Relaxed crystal structures

Zr3Cr2Ga6 (Pmmn), relaxed in r2SCAN:
{"group": "Pmmn", "origin": 2, "cell": {"a": 5.439, "b": 8.832, "c": 7.841}, "sites": [["Zr", "2a", 0.25, 0.25, 0.2369], ["Zr", "4e", 0.25, 0.5313, 0.6397], ["Cr", "4c", 0, 0, 0], ["Ga", "2a", 0.25, 0.25, 0.8739], ["Ga", "2b", 0.25, 0.75, 0.9165], ["Ga", "4e", 0.25, 0.5588, 0.2716], ["Ga", "4f", 0.0086, 0.25, 0.5538]]}

Zr3Cr2Ga6 (Pmmn), relaxed in PBEsol:
{"group": "Pmmn", "origin": 2, "cell": {"a": 5.299, "b": 8.662, "c": 7.693}, "sites": [["Zr", "2a", 0.25, 0.25, 0.2181], ["Zr", "4e", 0.25, 0.5282, 0.6527], ["Cr", "4c", 0, 0, 0], ["Ga", "2a", 0.25, 0.25, 0.8675], ["Ga", "2b", 0.25, 0.75, 0.9367], ["Ga", "4e", 0.25, 0.5648, 0.2653], ["Ga", "4f", 0.0098, 0.25, 0.5403]]}
